Crystal record: PbZnAsI (Pmm2)

This crystal was built from SrZnAsI (Pmm2; itself a randomly generated crystal) by replacing Sr by Pb.

Method
The geometry is from PBEsol (VASP, 450 eV cutoff) under symmetry constraints. Values from the machine-learned potential MACE-MPA-0 follow a separate relaxation.

Computing times, on virtual CPUs of a shared server
Method | k-points | One run
PBEsol (VASP) | 9×8×6 | 1.9 min on 1 CPU
TPSS (VASP) | 9×8×6 | 8.4 min on 2 CPUs
MACE-MPA-0 | n/a | under 1 s on 1 CPU
One run is the wall time to compute the 4-atom cell from scratch, at fixed geometry with those k-points, plus any analysis of its bands, orbitals and charges, which differs between methods.

The cell's proportions changed by 35% as it relaxed. A machine-learned potential finds that this structure, once disturbed, distorts and gains at least 70 meV per atom. The density of states is a broadened average over interpolated bands, and can be 20% or more from the value at the Fermi level itself. The formation energy's elemental references include the I2 molecule. The Fermi velocity is from interpolated bands, which at times puts it 10 to 20% too low.

Properties
Formation energy (eV/atom): PBEsol gives −0.143, MACE-MPA-0 gives −0.234
Volume per atom (Å³): PBEsol gives 33.34, MACE-MPA-0 gives 35.53
Density of states at E_F (states/eV per atom): PBEsol gives 0.33
Mean Fermi velocity (10⁵ m/s): PBEsol gives 4.0

It has no band gap in PBEsol, and the states at the Fermi level are mainly As p, Pb p and I p.

Stability
At 0 K, MACE-MPA-0 finds almost no stiffness against one strain.

Structure
The crystal is orthorhombic, Pmm2 (No. 25), with a = 4.217 Å, b = 4.252 Å, c = 7.437 Å. Its sites are Zn 1a (0, 0, 0.481); As 1b (0, 1/2, 0.634); Pb 1d (1/2, 1/2, 0.877); I 1c (1/2, 0, 0.244).